Relaxed structures: Im-3m Li(110) on Cmcm Zr3AlN(021)

12 cells of Li(110) on 3 of Zr3AlN(021), with [1-10] along [100]; the film is strained by +2.6% and +2.4% in the plane and −1.8% along its normal. The learned potential PET-MAD placed the film on the substrate, for up to three pairs of terminations. DFT then relaxed up to 6 Å on each side of the interface, with the rest of the substrate held and the rest of the film rigid, and the same atoms of each slab alone.

The interface (18 Al, 60 Li, 18 N and 54 Zr atoms), relaxed in r2SCAN+rVV10:
150
Lattice="-10.0835 0 0 -5.0417 -10.6726 0 0 0 38.4" pbc="T T F"
Zr -8.405 -2.834 7.125
Zr -5.044 -2.834 7.125
Zr -1.683 -2.834 7.125
Zr -13.448 -8.222 7.192
Zr -10.087 -8.222 7.192
Zr -6.725 -8.222 7.192
Al -11.765 -5.821 7.235
Al -8.404 -5.821 7.235
Al -5.043 -5.821 7.235
Zr -10.088 -0.255 7.827
Zr -6.727 -0.255 7.827
Zr -3.365 -0.255 7.827
N -10.087 -2.453 8.504
N -6.726 -2.453 8.504
N -3.365 -2.453 8.504
Zr -10.084 -4.587 9.293
Zr -6.723 -4.587 9.293
Zr -3.361 -4.587 9.293
Al -13.443 -9.638 9.731
Al -10.082 -9.638 9.731
Al -6.721 -9.638 9.731
Zr -11.763 -7.326 9.812
Zr -8.402 -7.326 9.812
Zr -5.041 -7.326 9.812
Zr -8.407 -1.948 9.951
Zr -5.046 -1.948 9.951
Zr -1.684 -1.948 9.951
N -10.084 -6.224 10.917
N -6.723 -6.224 10.917
N -3.362 -6.224 10.917
Zr -11.764 -10.473 11.896
Zr -8.403 -10.473 11.896
Zr -5.042 -10.473 11.896
Zr -11.764 -5.114 11.933
Zr -8.403 -5.114 11.933
Zr -5.042 -5.114 11.933
Al -10.084 -2.76 12.149
Al -6.722 -2.76 12.149
Al -3.361 -2.76 12.149
Zr -13.445 -7.835 12.557
Zr -10.084 -7.835 12.557
Zr -6.722 -7.835 12.557
N -13.445 -10.005 13.334
N -10.084 -10.005 13.334
N -6.722 -10.005 13.334
Zr -8.403 -1.502 14.11
Zr -5.042 -1.502 14.11
Zr -1.681 -1.502 14.11
Al -11.764 -6.577 14.518
Al -8.403 -6.577 14.518
Al -5.042 -6.577 14.518
Zr -10.084 -4.224 14.734
Zr -6.722 -4.224 14.734
Zr -3.361 -4.224 14.734
Zr -11.764 -9.536 14.771
Zr -8.403 -9.536 14.771
Zr -5.042 -9.536 14.771
N -8.402 -3.116 15.756
N -5.047 -3.117 15.754
N -1.677 -3.12 15.753
Zr -10.081 -7.351 16.75
Zr -6.712 -7.355 16.762
Zr -13.452 -7.345 16.764
Zr -10.086 -2.025 16.786
Zr -6.726 -2.009 16.784
Zr -3.357 -2.02 16.773
Al -13.485 -10.329 17.007
Al -10.072 -10.347 16.952
Al -6.692 -10.327 16.991
Zr -11.755 -4.726 17.402
Zr -8.406 -4.739 17.376
Zr -5.048 -4.718 17.399
N -11.765 -6.866 18.216
N -8.406 -6.861 18.211
N -5.035 -6.859 18.228
Zr -11.728 -9.097 18.859
Zr -8.418 -9.081 18.893
Zr -5.039 -9.068 19.036
Al -10.044 -3.513 19.405
Al -6.779 -3.486 19.381
Al -3.36 -3.531 19.389
Zr -5.047 -1.106 19.53
Zr -1.699 -1.101 19.539
Zr -10.089 -6.481 19.617
Zr -6.728 -6.451 19.599
Zr -3.347 -6.477 19.623
Zr -8.396 -1.02 19.659
N -3.38 -0.042 20.347
N -11.686 -10.67 20.387
N -0.085 -0.068 20.418
Li -9.954 -9.707 21.375
Li -7.022 -9.626 21.36
Li -12.516 -9.223 21.511
Li -11.806 -4.202 21.472
Li -8.364 -4.147 21.527
Li -5.056 -4.093 21.489
Li -10.19 -1.839 21.828
Li -3.324 -1.386 21.924
Li -6.715 -1.313 21.993
Li -8.429 -7.213 22.123
Li -5.036 -7.232 22.115
Li -14.75 -10.1 22.169
Li -11.691 -6.92 22.788
Li -3.838 -5.095 24.092
Li -9.622 -5.032 24.108
Li -6.701 -3.524 24.135
Li -1.738 -2.864 24.236
Li -11.857 -10.278 24.319
Li -6.757 -10.32 24.337
Li -9.375 -8.711 24.384
Li -6.739 -6.72 24.369
Li -9.016 -1.501 24.36
Li -4.49 -1.452 24.427
Li -4.057 -8.521 24.492
Li -14.301 -10.342 26.739
Li -9.26 -10.342 26.739
Li -11.781 -8.563 26.739
Li -6.739 -8.563 26.739
Li -9.26 -6.784 26.739
Li -4.218 -6.784 26.739
Li -11.781 -5.006 26.739
Li -6.739 -5.006 26.739
Li -9.26 -3.227 26.739
Li -4.218 -3.227 26.739
Li -6.739 -1.448 26.739
Li -1.697 -1.448 26.739
Li -11.783 -10.34 29.124
Li -6.741 -10.34 29.124
Li -9.262 -8.562 29.124
Li -4.22 -8.562 29.124
Li -11.783 -6.783 29.124
Li -6.741 -6.783 29.124
Li -9.262 -5.004 29.124
Li -4.22 -5.004 29.124
Li -6.741 -3.225 29.124
Li -1.699 -3.225 29.124
Li -9.262 -1.446 29.124
Li -4.22 -1.446 29.124
Li -14.311 -10.339 31.46
Li -9.27 -10.339 31.46
Li -11.79 -8.56 31.46
Li -6.749 -8.56 31.46
Li -9.27 -6.781 31.46
Li -4.228 -6.781 31.46
Li -11.79 -5.003 31.46
Li -6.749 -5.003 31.46
Li -9.27 -3.224 31.46
Li -4.228 -3.224 31.46
Li -6.749 -1.445 31.46
Li -1.707 -1.445 31.46

The strained slab of Im-3m Li(110) alone (60 Li atoms), relaxed in r2SCAN+rVV10:
60
Lattice="-10.0835 0 0 -5.0417 -10.6726 0 0 0 23.04" pbc="T T F"
Li -14.309 -10.347 6.802
Li -9.267 -10.347 6.802
Li -11.788 -8.569 6.802
Li -6.746 -8.569 6.802
Li -9.267 -6.79 6.802
Li -4.226 -6.79 6.802
Li -11.788 -5.011 6.802
Li -6.746 -5.011 6.802
Li -9.267 -3.232 6.802
Li -4.226 -3.232 6.802
Li -6.746 -1.453 6.802
Li -1.705 -1.453 6.802
Li -11.78 -10.349 9.136
Li -6.738 -10.349 9.136
Li -9.259 -8.57 9.136
Li -4.218 -8.57 9.136
Li -11.78 -6.792 9.136
Li -6.738 -6.792 9.136
Li -9.259 -5.013 9.136
Li -4.218 -5.013 9.136
Li -6.738 -3.234 9.136
Li -1.697 -3.234 9.136
Li -9.259 -1.455 9.136
Li -4.218 -1.455 9.136
Li -14.298 -10.351 11.517
Li -9.256 -10.351 11.517
Li -11.777 -8.572 11.517
Li -6.735 -8.572 11.517
Li -9.256 -6.794 11.517
Li -4.214 -6.794 11.517
Li -11.777 -5.015 11.517
Li -6.735 -5.015 11.517
Li -9.256 -3.236 11.517
Li -4.214 -3.236 11.517
Li -6.735 -1.457 11.517
Li -1.693 -1.457 11.517
Li -11.779 -10.35 13.903
Li -6.737 -10.35 13.903
Li -9.258 -8.571 13.903
Li -4.216 -8.571 13.903
Li -11.779 -6.792 13.903
Li -6.737 -6.792 13.903
Li -9.258 -5.013 13.903
Li -4.216 -5.013 13.903
Li -6.737 -3.235 13.903
Li -1.696 -3.235 13.903
Li -9.258 -1.456 13.903
Li -4.216 -1.456 13.903
Li -14.308 -10.348 16.238
Li -9.266 -10.348 16.238
Li -11.787 -8.569 16.238
Li -6.745 -8.569 16.238
Li -9.266 -6.791 16.238
Li -4.224 -6.791 16.238
Li -11.787 -5.012 16.238
Li -6.745 -5.012 16.238
Li -9.266 -3.233 16.238
Li -4.224 -3.233 16.238
Li -6.745 -1.454 16.238
Li -1.703 -1.454 16.238

The interface (18 Al, 60 Li, 18 N and 54 Zr atoms), relaxed in r2SCAN+rVV10:
150
Lattice="-10.0835 0 0 -5.0417 -10.6726 0 0 0 38.4" pbc="T T F"
Zr -11.769 -7.618 6.979
Zr -8.408 -7.618 6.979
Zr -5.047 -7.618 6.979
Al -10.083 -1.985 7.206
Al -6.722 -1.985 7.206
Al -3.361 -1.985 7.206
Zr -13.447 -10.291 7.463
Zr -10.086 -10.291 7.463
Zr -6.725 -10.291 7.463
Zr -10.089 -5.066 7.49
Zr -6.728 -5.066 7.49
Zr -3.366 -5.066 7.49
N -11.768 -9.263 8.534
N -8.407 -9.263 8.534
N -5.046 -9.263 8.534
Zr -8.402 -2.928 9.411
Zr -5.04 -2.928 9.411
Zr -1.679 -2.928 9.411
Zr -13.448 -8.189 9.569
Zr -10.087 -8.189 9.569
Zr -6.726 -8.189 9.569
Al -11.767 -5.865 9.635
Al -8.405 -5.865 9.635
Al -5.044 -5.865 9.635
Zr -10.083 -0.265 10.096
Zr -6.722 -0.265 10.096
Zr -3.361 -0.265 10.096
N -10.083 -2.446 10.876
N -6.722 -2.446 10.876
N -3.361 -2.446 10.876
Zr -10.083 -4.638 11.613
Zr -6.722 -4.638 11.613
Zr -3.361 -4.638 11.613
Al -13.445 -9.689 12.064
Al -10.084 -9.689 12.064
Al -6.722 -9.689 12.064
Zr -11.764 -7.336 12.28
Zr -8.403 -7.336 12.28
Zr -5.042 -7.336 12.28
Zr -8.403 -1.976 12.317
Zr -5.042 -1.976 12.317
Zr -1.681 -1.976 12.317
N -10.084 -6.225 13.305
N -6.722 -6.225 13.305
N -3.361 -6.225 13.305
Zr -11.764 -10.473 14.293
Zr -8.403 -10.473 14.293
Zr -5.042 -10.473 14.293
Zr -11.764 -5.114 14.33
Zr -8.403 -5.114 14.33
Zr -5.042 -5.114 14.33
Al -10.084 -2.76 14.546
Al -6.722 -2.76 14.546
Al -3.361 -2.76 14.546
Zr -13.445 -7.835 14.954
Zr -10.084 -7.835 14.954
Zr -6.722 -7.835 14.954
N -13.445 -10.007 15.733
N -10.085 -10.005 15.735
N -6.723 -10.006 15.733
Zr -8.403 -1.504 16.506
Zr -5.042 -1.503 16.503
Zr -1.678 -1.504 16.506
Al -11.761 -6.573 16.881
Al -8.402 -6.572 16.881
Al -5.04 -6.571 16.879
Zr -11.766 -9.548 17.179
Zr -8.403 -9.546 17.177
Zr -5.042 -9.544 17.172
Zr -10.079 -4.228 17.16
Zr -6.722 -4.228 17.159
Zr -3.357 -4.229 17.157
N -8.399 -3.074 18.187
N -5.041 -3.073 18.178
N -1.684 -3.074 18.184
Zr -13.444 -7.301 19.147
Zr -6.721 -7.299 19.148
Zr -6.723 -1.943 19.144
Zr -3.367 -1.944 19.143
Zr -10.082 -7.304 19.152
Zr -10.088 -1.959 19.152
Al -13.464 -10.224 19.464
Al -10.084 -10.209 19.463
Al -6.719 -10.223 19.458
Zr -11.765 -4.672 19.816
Zr -8.403 -4.669 19.823
Zr -5.042 -4.666 19.809
N -11.767 -6.737 20.377
N -8.4 -6.734 20.378
N -5.041 -6.726 20.375
Li -11.786 -8.735 21.215
Li -8.384 -8.731 21.221
Li -5.041 -8.678 21.194
Li -10.095 -6.513 21.79
Li -6.753 -6.406 21.781
Li -3.331 -6.403 21.782
Li -8.507 -0.833 21.835
Li -1.56 -0.797 21.838
Li -5.049 -0.63 21.906
Li -6.619 -3.132 22.035
Li -3.438 -3.115 22.03
Li -10.104 -3.364 22.126
Li -5.056 -9.465 24.154
Li -10.118 -9.218 24.155
Li -5.073 -5.539 24.229
Li -7.84 -4.088 24.321
Li -2.294 -4.131 24.327
Li -12.685 -7.66 24.397
Li -7.525 -7.669 24.386
Li -7.418 -0.452 24.421
Li -2.716 -0.432 24.412
Li -10.091 -5.873 24.532
Li -5.054 -2.312 24.488
Li -10.124 -1.996 24.538
Li -12.644 -9.35 26.807
Li -7.602 -9.35 26.807
Li -10.123 -7.572 26.807
Li -5.081 -7.572 26.807
Li -12.644 -5.793 26.807
Li -7.602 -5.793 26.807
Li -10.123 -4.014 26.807
Li -5.081 -4.014 26.807
Li -7.602 -2.235 26.807
Li -2.56 -2.235 26.807
Li -10.123 -0.457 26.807
Li -5.081 -0.457 26.807
Li -10.125 -9.349 29.192
Li -5.083 -9.349 29.192
Li -12.646 -7.57 29.192
Li -7.604 -7.57 29.192
Li -10.125 -5.791 29.192
Li -5.083 -5.791 29.192
Li -7.604 -4.012 29.192
Li -2.563 -4.012 29.192
Li -10.125 -2.234 29.192
Li -5.083 -2.234 29.192
Li -7.604 -0.455 29.192
Li -2.563 -0.455 29.192
Li -12.654 -9.347 31.528
Li -7.612 -9.347 31.528
Li -10.133 -7.569 31.528
Li -5.091 -7.569 31.528
Li -12.654 -5.79 31.528
Li -7.612 -5.79 31.528
Li -10.133 -4.011 31.528
Li -5.091 -4.011 31.528
Li -7.612 -2.232 31.528
Li -2.57 -2.232 31.528
Li -10.133 -0.453 31.528
Li -5.091 -0.453 31.528

The slab of Cmcm Zr3AlN(021) alone (18 Al, 18 N and 54 Zr atoms), relaxed in r2SCAN+rVV10:
90
Lattice="-10.0835 0 0 -5.0417 -10.6726 0 0 0 26.88" pbc="T T F"
Zr -11.769 -7.618 6.807
Zr -8.408 -7.618 6.807
Zr -5.047 -7.618 6.807
Al -10.083 -1.985 7.034
Al -6.722 -1.985 7.034
Al -3.361 -1.985 7.034
Zr -13.447 -10.291 7.291
Zr -10.086 -10.291 7.291
Zr -6.725 -10.291 7.291
Zr -10.089 -5.066 7.318
Zr -6.728 -5.066 7.318
Zr -3.366 -5.066 7.318
N -11.768 -9.263 8.362
N -8.407 -9.263 8.362
N -5.046 -9.263 8.362
Zr -8.402 -2.928 9.239
Zr -5.04 -2.928 9.239
Zr -1.679 -2.928 9.239
Zr -13.448 -8.189 9.397
Zr -10.087 -8.189 9.397
Zr -6.726 -8.189 9.397
Al -11.767 -5.865 9.463
Al -8.405 -5.865 9.463
Al -5.044 -5.865 9.463
Zr -10.083 -0.265 9.924
Zr -6.722 -0.265 9.924
Zr -3.361 -0.265 9.924
N -10.083 -2.446 10.704
N -6.722 -2.446 10.704
N -3.361 -2.446 10.704
Zr -10.083 -4.638 11.441
Zr -6.722 -4.638 11.441
Zr -3.361 -4.638 11.441
Al -13.445 -9.689 11.892
Al -10.084 -9.689 11.892
Al -6.722 -9.689 11.892
Zr -11.764 -7.336 12.108
Zr -8.403 -7.336 12.108
Zr -5.042 -7.336 12.108
Zr -8.403 -1.976 12.145
Zr -5.042 -1.976 12.145
Zr -1.681 -1.976 12.145
N -10.084 -6.225 13.133
N -6.722 -6.225 13.133
N -3.361 -6.225 13.133
Zr -11.764 -10.473 14.121
Zr -8.403 -10.473 14.121
Zr -5.042 -10.473 14.121
Zr -11.764 -5.114 14.158
Zr -8.403 -5.114 14.158
Zr -5.042 -5.114 14.158
Al -10.084 -2.76 14.374
Al -6.722 -2.76 14.374
Al -3.361 -2.76 14.374
Zr -13.445 -7.835 14.782
Zr -10.084 -7.835 14.782
Zr -6.722 -7.835 14.782
N -13.444 -9.982 15.581
N -10.083 -9.982 15.581
N -6.722 -9.982 15.581
Zr -8.403 -1.498 16.308
Zr -5.042 -1.498 16.308
Zr -1.681 -1.498 16.308
Al -11.766 -6.586 16.753
Al -8.405 -6.586 16.753
Al -5.044 -6.586 16.753
Zr -10.085 -4.239 16.95
Zr -6.724 -4.239 16.95
Zr -3.363 -4.239 16.95
Zr -11.761 -9.575 17.042
Zr -8.4 -9.575 17.042
Zr -5.039 -9.575 17.042
N -8.404 -3.07 17.942
N -5.043 -3.07 17.942
N -1.682 -3.07 17.942
Zr -10.087 -1.963 18.923
Zr -6.726 -1.963 18.923
Zr -3.364 -1.963 18.923
Zr -13.448 -7.298 19.139
Zr -10.087 -7.298 19.139
Zr -6.726 -7.299 19.139
Al -13.445 -10.345 19.291
Al -10.084 -10.345 19.291
Al -6.723 -10.345 19.291
Zr -11.767 -4.597 19.601
Zr -8.406 -4.597 19.601
Zr -5.045 -4.597 19.601
N -11.768 -6.574 20.073
N -8.407 -6.574 20.073
N -5.046 -6.574 20.073

The interface (18 Al, 60 Li, 18 N and 54 Zr atoms), relaxed in r2SCAN+rVV10:
150
Lattice="-10.0835 0 0 -5.0417 -10.6726 0 0 0 38.4" pbc="T T F"
N -10.085 -2.769 6.711
N -6.724 -2.769 6.711
N -3.363 -2.769 6.711
Zr -10.089 -4.759 7.125
Zr -6.728 -4.759 7.125
Zr -3.367 -4.759 7.125
Al -13.444 -9.707 7.527
Al -10.083 -9.707 7.527
Al -6.722 -9.707 7.527
Zr -8.404 -2.063 7.63
Zr -5.042 -2.063 7.63
Zr -1.681 -2.063 7.63
Zr -11.764 -7.376 7.875
Zr -8.403 -7.376 7.875
Zr -5.042 -7.376 7.875
N -10.087 -6.25 8.847
N -6.726 -6.25 8.847
N -3.364 -6.25 8.847
Zr -11.764 -10.46 9.78
Zr -8.403 -10.46 9.78
Zr -5.042 -10.46 9.78
Zr -11.767 -5.091 9.812
Zr -8.406 -5.091 9.812
Zr -5.045 -5.091 9.812
Al -10.085 -2.75 10.026
Al -6.724 -2.75 10.026
Al -3.363 -2.75 10.026
Zr -13.444 -7.829 10.486
Zr -10.083 -7.829 10.486
Zr -6.722 -7.829 10.486
N -13.445 -10.014 11.218
N -10.084 -10.014 11.218
N -6.723 -10.014 11.218
Zr -8.403 -1.502 12.001
Zr -5.042 -1.502 12.001
Zr -1.681 -1.502 12.001
Al -11.764 -6.577 12.408
Al -8.403 -6.577 12.408
Al -5.042 -6.577 12.408
Zr -10.084 -4.224 12.625
Zr -6.722 -4.224 12.625
Zr -3.361 -4.224 12.625
Zr -11.764 -9.536 12.661
Zr -8.403 -9.536 12.661
Zr -5.042 -9.536 12.661
N -8.403 -3.112 13.649
N -5.042 -3.112 13.649
N -1.681 -3.112 13.649
Zr -13.445 -7.361 14.638
Zr -10.084 -7.361 14.638
Zr -6.722 -7.361 14.638
Zr -10.084 -2.001 14.674
Zr -6.722 -2.001 14.674
Zr -3.361 -2.001 14.674
Al -13.445 -10.32 14.891
Al -10.084 -10.32 14.891
Al -6.722 -10.32 14.891
Zr -11.771 -4.723 15.317
Zr -8.408 -4.723 15.313
Zr -5.046 -4.722 15.314
N -11.76 -6.907 16.093
N -8.399 -6.91 16.087
N -5.035 -6.908 16.088
Zr -11.759 -9.08 16.848
Zr -8.395 -9.082 16.849
Zr -5.037 -9.08 16.85
Al -10.106 -3.477 17.293
Al -6.747 -3.476 17.301
Al -3.39 -3.478 17.301
Zr -8.405 -1.125 17.411
Zr -5.052 -1.127 17.411
Zr -1.685 -1.132 17.407
Zr -6.711 -6.428 17.544
Zr -10.068 -6.441 17.558
Zr -3.352 -6.438 17.563
N -10.073 -0.04 18.473
N -6.721 -0.034 18.479
N -3.364 -0.035 18.47
Zr -6.709 -9.665 19.479
Zr -13.434 -9.626 19.481
Zr -10.078 -9.628 19.479
Zr -11.823 -4.285 19.457
Zr -8.485 -4.307 19.451
Zr -5.106 -4.286 19.466
Al -8.311 -7.254 19.819
Al -11.719 -7.219 19.822
Al -5.051 -7.24 19.814
Zr -10.068 -1.724 20.012
Zr -6.735 -1.72 20.022
Zr -3.38 -1.712 20.001
Li -3.336 -6.172 21.734
Li -9.96 -6.291 21.772
Li -6.657 -5.996 21.759
Li -8.305 -8.891 22.132
Li -5.211 -8.753 22.133
Li -11.804 -8.721 22.175
Li -11.131 -3.707 22.277
Li -8.1 -3.446 22.291
Li -5.191 -0.486 22.344
Li -4.394 -3.431 22.353
Li -1.783 -0.84 22.414
Li -8.531 -0.413 22.352
Li -11.813 -6.602 24.475
Li -4.548 -5.374 24.548
Li -7 -7.005 24.57
Li -9.233 -5.02 24.593
Li -6.54 -3.012 24.601
Li -9.61 -1.703 24.639
Li -11.953 -10.514 24.745
Li -9.585 -8.653 24.704
Li -4.077 -8.533 24.713
Li -4.022 -1.262 24.746
Li -6.669 -10.091 24.762
Li -2.122 -3.381 24.771
Li -14.43 -10.374 27.096
Li -9.388 -10.374 27.096
Li -11.909 -8.595 27.096
Li -6.867 -8.595 27.096
Li -9.388 -6.816 27.096
Li -4.346 -6.816 27.096
Li -11.909 -5.038 27.096
Li -6.867 -5.038 27.096
Li -9.388 -3.259 27.096
Li -4.346 -3.259 27.096
Li -6.867 -1.48 27.096
Li -1.826 -1.48 27.096
Li -11.911 -10.372 29.481
Li -6.87 -10.372 29.481
Li -9.39 -8.594 29.481
Li -4.349 -8.594 29.481
Li -11.911 -6.815 29.481
Li -6.87 -6.815 29.481
Li -9.39 -5.036 29.481
Li -4.349 -5.036 29.481
Li -6.87 -3.257 29.481
Li -1.828 -3.257 29.481
Li -9.39 -1.479 29.481
Li -4.349 -1.479 29.481
Li -14.44 -10.371 31.817
Li -9.398 -10.371 31.817
Li -11.919 -8.592 31.817
Li -6.877 -8.592 31.817
Li -9.398 -6.813 31.817
Li -4.356 -6.813 31.817
Li -11.919 -5.035 31.817
Li -6.877 -5.035 31.817
Li -9.398 -3.256 31.817
Li -4.356 -3.256 31.817
Li -6.877 -1.477 31.817
Li -1.836 -1.477 31.817
